Relaxed structures from a DFT study of interstitial Li at the 30° Shockley partial in Ge (Fd-3m)

They can include metastable forms and reference structures, such as a clean host or a free molecule. Learned potentials proposed many of the starting structures, and made any amorphous part.

The defect in the dipole's cell (Ge576Li, charge +1), relaxed in r2SCAN:
577
Lattice="21.4749 -19.7064 0.976 20.3655 19.7064 -0.8394 0 0 16.0607" pbc="T T T"
Ge 12.518 9.421 -0.336
Ge 28.774 10.258 -0.282
Ge 17.226 6.147 -0.163
Ge 26.495 6.969 -0.19
Ge 26.474 9.418 -0.2
Ge 14.857 10.235 -0.215
Ge 14.885 12.704 -0.191
Ge 21.94 2.866 -0.054
Ge 17.278 3.689 -0.094
Ge 24.241 3.692 -0.084
Ge 24.19 6.147 -0.139
Ge 19.547 6.961 -0.135
Ge 19.528 9.419 -0.15
Ge 21.847 10.236 -0.147
Ge 21.855 12.694 -0.116
Ge 17.224 13.517 -0.125
Ge 24.17 13.515 -0.144
Ge 24.205 15.972 -0.076
Ge 17.284 15.978 -0.046
Ge 19.623 16.81 -0.023
Ge 19.743 -0.414 0.086
Ge 26.734 -0.374 0.107
Ge 15.199 0.407 0.072
Ge 22.041 0.411 0.062
Ge 12.934 -0.428 0.152
Ge 12.97 -2.898 0.285
Ge 26.887 -2.866 0.278
Ge 29.34 -6.96 0.44
Ge 10.749 -6.299 0.459
Ge 31.672 -6.096 0.529
Ge 10.741 -3.893 0.458
Ge 31.679 -3.6 0.479
Ge 8.411 -7.017 0.583
Ge 6.141 -2.893 0.701
Ge 34.05 -2.83 0.879
Ge 6.202 -0.408 0.877
Ge 3.947 0.43 0.976
Ge 41.297 -0.424 1.11
Ge 39.014 0.421 1.172
Ge 4.233 2.888 1.203
Ge 34.27 -0.382 1.348
Ge 6.602 3.687 1.282
Ge 6.649 6.154 1.369
Ge 34.57 3.775 1.496
Ge 34.589 6.214 1.54
Ge 8.998 6.937 1.581
Ge 11.351 10.266 1.642
Ge 32.266 3.005 1.721
Ge 13.713 6.137 1.747
Ge 29.962 7.018 1.672
Ge 29.946 9.457 1.694
Ge 9.599 -0.652 1.793
Ge 11.434 2.811 1.752
Ge 13.754 3.671 1.831
Ge 27.67 6.167 1.806
Ge 16.042 6.959 1.828
Ge 16.032 9.423 1.807
Ge 25.316 10.231 1.818
Ge 25.315 12.68 1.844
Ge 18.458 2.865 1.938
Ge 25.417 2.894 1.93
Ge 20.769 3.685 1.943
Ge 27.715 3.714 1.869
Ge 20.714 6.14 1.883
Ge 23.026 6.959 1.871
Ge 23.005 9.413 1.857
Ge 18.361 10.238 1.854
Ge 18.378 12.699 1.886
Ge 20.703 13.519 1.902
Ge 30.107 -0.395 2.041
Ge 20.754 15.978 1.977
Ge 23.076 16.808 1.956
Ge 16.286 -0.417 2.133
Ge 23.235 -0.419 2.063
Ge 11.748 0.384 2.132
Ge 18.585 0.411 2.091
Ge 25.521 0.443 2.077
Ge 18.769 -16.812 2.193
Ge 21.091 -15.983 2.172
Ge 21.14 -13.524 2.248
Ge 21.066 -3.689 2.209
Ge 16.422 -2.873 2.224
Ge 23.38 -2.871 2.217
Ge 16.531 -12.681 2.306
Ge 23.467 -12.707 2.264
Ge 16.527 -10.232 2.332
Ge 23.482 -10.245 2.297
Ge 18.839 -9.416 2.292
Ge 25.812 -9.435 2.345
Ge 18.813 -6.962 2.279
Ge 25.8 -6.971 2.326
Ge 14.174 -6.161 2.346
Ge 21.127 -6.145 2.269
Ge 14.129 -3.708 2.291
Ge 28.097 -3.684 2.327
Ge 28.128 -6.151 2.408
Ge 9.581 -3.008 2.432
Ge 30.415 -2.824 2.407
Ge 32.254 0.649 2.361
Ge 30.498 -10.284 2.514
Ge 11.899 -9.454 2.456
Ge 11.883 -7.016 2.479
Ge 32.85 -6.954 2.575
Ge 7.256 -6.214 2.61
Ge 7.276 -3.776 2.654
Ge 35.198 -6.166 2.782
Ge 7.577 0.376 2.801
Ge 35.245 -3.698 2.869
Ge 37.613 -2.894 2.946
Ge 2.832 -0.425 2.977
Ge 0.549 0.418 3.038
Ge 37.9 -0.436 3.172
Ge 35.645 0.404 3.272
Ge 7.801 2.824 3.271
Ge 35.705 2.89 3.448
Ge 10.178 6.079 3.625
Ge 33.434 7.018 3.567
Ge 10.172 3.583 3.686
Ge 31.106 3.894 3.693
Ge 31.097 6.3 3.691
Ge 12.512 6.937 3.726
Ge 12.519 9.422 3.681
Ge 28.791 10.242 3.732
Ge 26.507 6.975 3.823
Ge 26.481 9.425 3.815
Ge 14.855 10.24 3.802
Ge 14.878 12.712 3.83
Ge 14.949 2.855 3.884
Ge 28.877 2.9 3.87
Ge 17.271 3.681 3.923
Ge 24.249 3.695 3.939
Ge 17.219 6.141 3.854
Ge 24.201 6.149 3.877
Ge 19.541 6.958 3.881
Ge 19.527 9.417 3.864
Ge 21.847 10.237 3.867
Ge 21.861 12.696 3.896
Ge 17.217 13.519 3.897
Ge 24.18 13.516 3.869
Ge 24.226 15.975 3.933
Ge 28.913 0.431 4.009
Ge 21.949 2.867 3.961
Ge 17.271 15.98 3.98
Ge 19.608 16.809 4
Ge 19.79 -0.412 4.09
Ge 26.653 -0.415 4.096
Ge 15.073 0.403 4.12
Ge 22.087 0.413 4.071
Ge 22.221 -16.815 4.171
Ge 17.641 -15.975 4.225
Ge 24.561 -15.986 4.195
Ge 17.594 -3.693 4.231
Ge 24.561 -3.697 4.247
Ge 19.897 -2.866 4.205
Ge 12.766 -0.454 4.231
Ge 17.675 -13.518 4.293
Ge 24.621 -13.525 4.275
Ge 19.99 -12.698 4.265
Ge 26.961 -12.716 4.342
Ge 19.995 -10.24 4.296
Ge 15.37 -9.417 4.349
Ge 22.315 -9.425 4.3
Ge 15.347 -6.968 4.341
Ge 22.293 -6.967 4.286
Ge 24.615 -6.155 4.315
Ge 17.652 -6.146 4.287
Ge 12.971 -2.901 4.307
Ge 26.875 -2.865 4.286
Ge 13.071 -10.258 4.431
Ge 26.988 -10.246 4.367
Ge 29.34 -6.952 4.441
Ge 29.328 -9.435 4.489
Ge 10.701 -6.169 4.483
Ge 31.678 -6.098 4.539
Ge 10.683 -3.707 4.49
Ge 31.697 -3.604 4.481
Ge 8.408 -7.017 4.6
Ge 6.185 -2.923 4.707
Ge 6.4 -0.457 4.823
Ge 34.084 -2.854 4.875
Ge 4.099 0.409 4.94
Ge 32.322 0.643 4.928
Ge 41.231 -0.425 5.171
Ge 38.947 0.418 5.244
Ge 4.255 2.878 5.206
Ge 34.458 -0.42 5.253
Ge 6.617 3.679 5.277
Ge 6.659 6.149 5.373
Ge 34.593 3.783 5.476
Ge 34.597 6.22 5.548
Ge 32.299 2.996 5.598
Ge 9.004 6.937 5.59
Ge 29.956 7.025 5.737
Ge 29.945 9.461 5.737
Ge 11.349 10.269 5.657
Ge 11.404 2.793 5.783
Ge 13.703 6.125 5.767
Ge 27.664 6.166 5.828
Ge 16.035 6.951 5.844
Ge 16.03 9.416 5.82
Ge 25.314 10.228 5.834
Ge 30.278 -0.364 5.93
Ge 18.462 2.866 5.95
Ge 13.737 3.653 5.852
Ge 27.707 3.713 5.87
Ge 20.716 6.142 5.895
Ge 23.027 6.962 5.882
Ge 23.003 9.414 5.871
Ge 18.361 10.232 5.869
Ge 18.383 12.693 5.897
Ge 25.309 12.677 5.865
Ge 20.709 13.517 5.913
Ge 25.417 2.875 5.951
Ge 20.772 3.686 5.955
Ge 20.763 15.976 5.984
Ge 23.088 16.809 5.962
Ge 16.322 -0.419 6.098
Ge 23.224 -0.417 6.11
Ge 18.611 0.412 6.073
Ge 25.511 0.419 6.085
Ge 18.758 -16.814 6.217
Ge 21.083 -15.981 6.195
Ge 21.064 -3.69 6.226
Ge 16.426 -2.874 6.23
Ge 23.374 -2.871 6.23
Ge 21.136 -13.522 6.266
Ge 16.536 -12.678 6.315
Ge 23.462 -12.701 6.282
Ge 16.529 -10.229 6.346
Ge 23.482 -10.239 6.312
Ge 18.84 -9.414 6.309
Ge 18.811 -6.961 6.299
Ge 25.808 -6.961 6.337
Ge 21.124 -6.146 6.286
Ge 14.134 -3.711 6.311
Ge 28.11 -3.665 6.326
Ge 11.574 0.358 6.255
Ge 11.899 -9.459 6.442
Ge 25.814 -9.427 6.361
Ge 11.887 -7.022 6.441
Ge 14.18 -6.164 6.353
Ge 28.141 -6.137 6.414
Ge 30.442 -2.801 6.399
Ge 30.498 -10.283 6.524
Ge 32.844 -6.951 6.592
Ge 7.249 -6.22 6.631
Ge 9.549 -2.997 6.581
Ge 7.254 -3.784 6.703
Ge 35.188 -6.16 6.808
Ge 35.232 -3.689 6.902
Ge 2.901 -0.423 6.934
Ge 7.391 0.414 6.926
Ge 37.591 -2.885 6.973
Ge 0.616 0.419 7.007
Ge 37.751 -0.415 7.238
Ge 9.528 -0.645 7.256
Ge 7.764 2.847 7.305
Ge 35.452 0.454 7.352
Ge 35.662 2.92 7.471
Ge 10.169 6.084 7.643
Ge 33.438 7.019 7.579
Ge 10.154 3.59 7.707
Ge 31.161 3.712 7.685
Ge 31.144 6.174 7.695
Ge 12.507 6.938 7.743
Ge 12.518 9.422 7.694
Ge 28.773 10.26 7.748
Ge 26.496 6.969 7.839
Ge 26.474 9.418 7.831
Ge 14.857 10.235 7.815
Ge 14.885 12.705 7.839
Ge 29.079 0.455 7.949
Ge 14.964 2.855 7.896
Ge 28.874 2.902 7.872
Ge 17.278 3.689 7.936
Ge 24.241 3.697 7.943
Ge 17.226 6.147 7.868
Ge 24.189 6.15 7.892
Ge 19.547 6.961 7.896
Ge 19.528 9.419 7.881
Ge 21.847 10.236 7.884
Ge 21.855 12.695 7.915
Ge 17.224 13.517 7.905
Ge 24.17 13.516 7.887
Ge 26.776 -0.413 8.047
Ge 21.941 2.865 7.976
Ge 17.284 15.978 7.984
Ge 24.206 15.972 7.954
Ge 19.624 16.81 8.008
Ge 19.742 -0.414 8.116
Ge 15.199 0.407 8.102
Ge 22.039 0.41 8.089
Ge 22.237 -16.815 8.179
Ge 17.62 -15.978 8.245
Ge 24.575 -15.988 8.199
Ge 17.584 -3.691 8.249
Ge 19.886 -2.868 8.219
Ge 12.934 -0.428 8.183
Ge 17.665 -13.519 8.311
Ge 24.628 -13.526 8.282
Ge 19.983 -12.7 8.283
Ge 19.995 -10.241 8.312
Ge 22.316 -9.424 8.316
Ge 22.297 -6.965 8.299
Ge 24.621 -6.151 8.325
Ge 17.64 -6.146 8.304
Ge 24.566 -3.691 8.254
Ge 12.97 -2.898 8.315
Ge 26.888 -2.866 8.288
Ge 26.968 -12.723 8.351
Ge 26.99 -10.251 8.378
Ge 13.053 -10.241 8.447
Ge 15.364 -9.423 8.365
Ge 15.334 -6.973 8.359
Ge 29.327 -9.437 8.501
Ge 29.335 -6.953 8.452
Ge 10.749 -6.299 8.489
Ge 10.741 -3.893 8.488
Ge 31.677 -3.596 8.492
Ge 8.411 -7.017 8.613
Ge 31.668 -6.093 8.556
Ge 6.142 -2.893 8.731
Ge 34.047 -2.833 8.907
Ge 6.203 -0.408 8.908
Ge 3.947 0.43 9.006
Ge 41.299 -0.424 9.14
Ge 39.016 0.421 9.2
Ge 4.233 2.888 9.233
Ge 6.603 3.688 9.312
Ge 34.278 -0.384 9.372
Ge 6.649 6.155 9.399
Ge 34.571 3.776 9.523
Ge 34.589 6.214 9.568
Ge 8.999 6.937 9.61
Ge 32.264 3.015 9.741
Ge 29.961 7.021 9.698
Ge 29.946 9.459 9.723
Ge 11.35 10.268 9.672
Ge 9.599 -0.651 9.823
Ge 11.434 2.811 9.783
Ge 13.713 6.137 9.777
Ge 27.671 6.166 9.835
Ge 16.032 9.423 9.837
Ge 25.316 10.232 9.848
Ge 13.754 3.671 9.862
Ge 27.715 3.711 9.886
Ge 20.714 6.141 9.913
Ge 16.042 6.96 9.859
Ge 23.026 6.96 9.902
Ge 23.005 9.414 9.888
Ge 18.361 10.238 9.885
Ge 18.378 12.699 9.916
Ge 25.315 12.681 9.874
Ge 20.704 13.519 9.932
Ge 30.102 -0.396 10.043
Ge 25.526 0.435 9.996
Ge 18.457 2.865 9.968
Ge 25.418 2.892 9.953
Ge 20.769 3.686 9.971
Ge 20.755 15.978 10.008
Ge 23.077 16.808 9.987
Ge 23.238 -0.419 10.089
Ge 18.585 0.411 10.122
Ge 18.769 -16.812 10.222
Ge 21.091 -15.983 10.202
Ge 21.061 -3.69 10.237
Ge 23.373 -2.873 10.234
Ge 16.286 -0.417 10.164
Ge 11.748 0.384 10.163
Ge 21.14 -13.524 10.277
Ge 16.53 -12.682 10.336
Ge 23.467 -12.707 10.294
Ge 23.481 -10.246 10.325
Ge 18.838 -9.416 10.322
Ge 18.811 -6.962 10.309
Ge 25.798 -6.971 10.349
Ge 21.124 -6.146 10.297
Ge 14.128 -3.708 10.321
Ge 28.098 -3.69 10.328
Ge 16.42 -2.873 10.254
Ge 16.527 -10.232 10.362
Ge 25.812 -9.435 10.373
Ge 14.174 -6.161 10.376
Ge 28.128 -6.155 10.429
Ge 30.414 -2.821 10.424
Ge 32.25 0.652 10.353
Ge 30.497 -10.283 10.538
Ge 11.899 -9.454 10.485
Ge 11.883 -7.016 10.509
Ge 9.582 -3.008 10.462
Ge 32.848 -6.95 10.601
Ge 7.256 -6.214 10.641
Ge 7.277 -3.775 10.685
Ge 35.197 -6.165 10.812
Ge 7.578 0.376 10.832
Ge 35.244 -3.697 10.896
Ge 37.613 -2.894 10.976
Ge 2.832 -0.425 11.008
Ge 0.549 0.419 11.069
Ge 37.902 -0.435 11.201
Ge 35.648 0.405 11.299
Ge 7.801 2.824 11.302
Ge 35.704 2.892 11.477
Ge 33.434 7.02 11.596
Ge 10.172 3.584 11.716
Ge 31.106 3.899 11.717
Ge 10.178 6.08 11.654
Ge 31.095 6.305 11.718
Ge 12.519 9.423 11.71
Ge 12.512 6.938 11.756
Ge 26.48 9.426 11.844
Ge 14.855 10.241 11.832
Ge 28.791 10.243 11.762
Ge 14.949 2.855 11.914
Ge 28.873 2.912 11.897
Ge 17.219 6.141 11.884
Ge 24.202 6.147 11.907
Ge 19.541 6.958 11.911
Ge 26.507 6.976 11.851
Ge 19.527 9.417 11.894
Ge 21.847 10.237 11.898
Ge 14.878 12.713 11.86
Ge 21.862 12.696 11.927
Ge 17.217 13.519 11.928
Ge 24.18 13.517 11.899
Ge 26.612 -0.393 12.049
Ge 28.925 0.439 12.019
Ge 21.947 2.868 11.989
Ge 17.271 3.681 11.953
Ge 24.249 3.691 11.961
Ge 17.271 15.98 12.011
Ge 24.226 15.975 11.964
Ge 19.608 16.81 12.03
Ge 19.792 -0.412 12.119
Ge 22.089 0.415 12.095
Ge 22.222 -16.815 12.202
Ge 24.561 -15.986 12.226
Ge 19.894 -2.867 12.234
Ge 15.073 0.403 12.151
Ge 17.641 -15.975 12.255
Ge 17.674 -13.518 12.323
Ge 24.62 -13.525 12.305
Ge 19.99 -12.699 12.295
Ge 19.993 -10.241 12.326
Ge 22.314 -9.427 12.33
Ge 22.288 -6.969 12.315
Ge 24.611 -6.161 12.339
Ge 17.651 -6.146 12.317
Ge 17.592 -3.693 12.262
Ge 24.534 -3.704 12.274
Ge 12.971 -2.9 12.338
Ge 26.852 -2.894 12.277
Ge 12.765 -0.454 12.261
Ge 26.961 -12.716 12.372
Ge 26.987 -10.246 12.395
Ge 15.37 -9.417 12.379
Ge 15.346 -6.967 12.371
Ge 13.071 -10.257 12.461
Ge 29.329 -9.442 12.517
Ge 29.346 -6.958 12.457
Ge 10.701 -6.169 12.514
Ge 10.683 -3.707 12.521
Ge 31.693 -3.6 12.499
Ge 8.408 -7.017 12.63
Ge 31.68 -6.096 12.57
Ge 6.185 -2.923 12.737
Ge 34.083 -2.856 12.906
Ge 6.4 -0.457 12.854
Ge 32.363 0.678 12.912
Ge 4.099 0.409 12.971
Ge 41.23 -0.424 13.201
Ge 4.255 2.878 13.237
Ge 34.471 -0.426 13.285
Ge 38.945 0.419 13.275
Ge 6.617 3.679 13.307
Ge 6.658 6.149 13.403
Ge 34.598 3.789 13.507
Ge 32.299 3.016 13.629
Ge 34.598 6.225 13.578
Ge 9.004 6.936 13.62
Ge 11.349 10.268 13.688
Ge 11.403 2.793 13.813
Ge 13.702 6.125 13.797
Ge 29.958 7.025 13.768
Ge 29.946 9.461 13.767
Ge 13.737 3.653 13.882
Ge 27.707 3.719 13.9
Ge 20.716 6.142 13.925
Ge 27.664 6.172 13.857
Ge 16.034 6.951 13.875
Ge 23.028 6.96 13.911
Ge 16.03 9.417 13.85
Ge 23.003 9.413 13.901
Ge 18.36 10.232 13.899
Ge 25.314 10.228 13.864
Ge 18.383 12.693 13.928
Ge 25.309 12.677 13.895
Ge 20.708 13.517 13.944
Ge 30.362 -0.324 13.978
Ge 18.462 2.866 13.98
Ge 25.417 2.881 13.978
Ge 20.771 3.686 13.985
Ge 20.763 15.976 14.015
Ge 23.088 16.81 13.993
Li 27.955 -1.184 14.083
Ge 16.323 -0.419 14.129
Ge 23.217 -0.42 14.138
Ge 18.612 0.412 14.103
Ge 25.505 0.423 14.114
Ge 18.757 -16.814 14.247
Ge 21.082 -15.982 14.225
Ge 21.135 -13.523 14.297
Ge 16.538 -12.676 14.345
Ge 23.461 -12.703 14.313
Ge 23.479 -10.242 14.343
Ge 18.84 -9.415 14.34
Ge 18.81 -6.961 14.329
Ge 21.123 -6.147 14.317
Ge 14.134 -3.711 14.342
Ge 21.058 -3.692 14.257
Ge 16.426 -2.874 14.261
Ge 23.368 -2.872 14.264
Ge 11.573 0.358 14.286
Ge 16.529 -10.228 14.377
Ge 25.812 -9.435 14.392
Ge 25.79 -6.97 14.368
Ge 14.18 -6.164 14.384
Ge 28.14 -6.2 14.447
Ge 28.106 -3.74 14.367
Ge 30.454 -2.806 14.436
Ge 11.9 -9.458 14.473
Ge 11.887 -7.022 14.472
Ge 30.498 -10.284 14.555
Ge 32.844 -6.952 14.623
Ge 9.549 -2.997 14.612
Ge 7.249 -6.22 14.662
Ge 7.254 -3.784 14.733
Ge 35.188 -6.16 14.838
Ge 35.23 -3.689 14.934
Ge 37.591 -2.884 15.003
Ge 2.9 -0.423 14.964
Ge 0.615 0.419 15.038
Ge 7.391 0.414 14.956
Ge 9.528 -0.645 15.287
Ge 37.748 -0.415 15.269
Ge 7.764 2.847 15.335
Ge 35.448 0.456 15.39
Ge 35.661 2.922 15.503
Ge 33.44 7.02 15.611
Ge 10.154 3.59 15.738
Ge 31.166 3.711 15.726
Ge 10.168 6.084 15.674
Ge 31.146 6.175 15.727
Ge 12.507 6.938 15.773
Ge 14.964 2.855 15.926
Ge 28.872 2.921 15.907
Ge 29.096 0.478 16.019
Ge 22.237 -16.815 16.21
Ge 24.575 -15.988 16.23
Ge 17.621 -15.977 16.277
Ge 17.665 -13.518 16.342
Ge 24.627 -13.527 16.313
Ge 19.984 -12.7 16.314
Ge 19.995 -10.24 16.343
Ge 22.316 -9.423 16.348
Ge 22.297 -6.964 16.331
Ge 17.641 -6.146 16.335
Ge 17.585 -3.691 16.279
Ge 24.56 -3.688 16.288
Ge 19.887 -2.868 16.253
Ge 26.968 -12.725 16.382
Ge 26.989 -10.253 16.412
Ge 15.364 -9.423 16.396
Ge 15.335 -6.973 16.389
Ge 24.622 -6.149 16.363
Ge 13.054 -10.239 16.478
Ge 29.328 -9.444 16.535
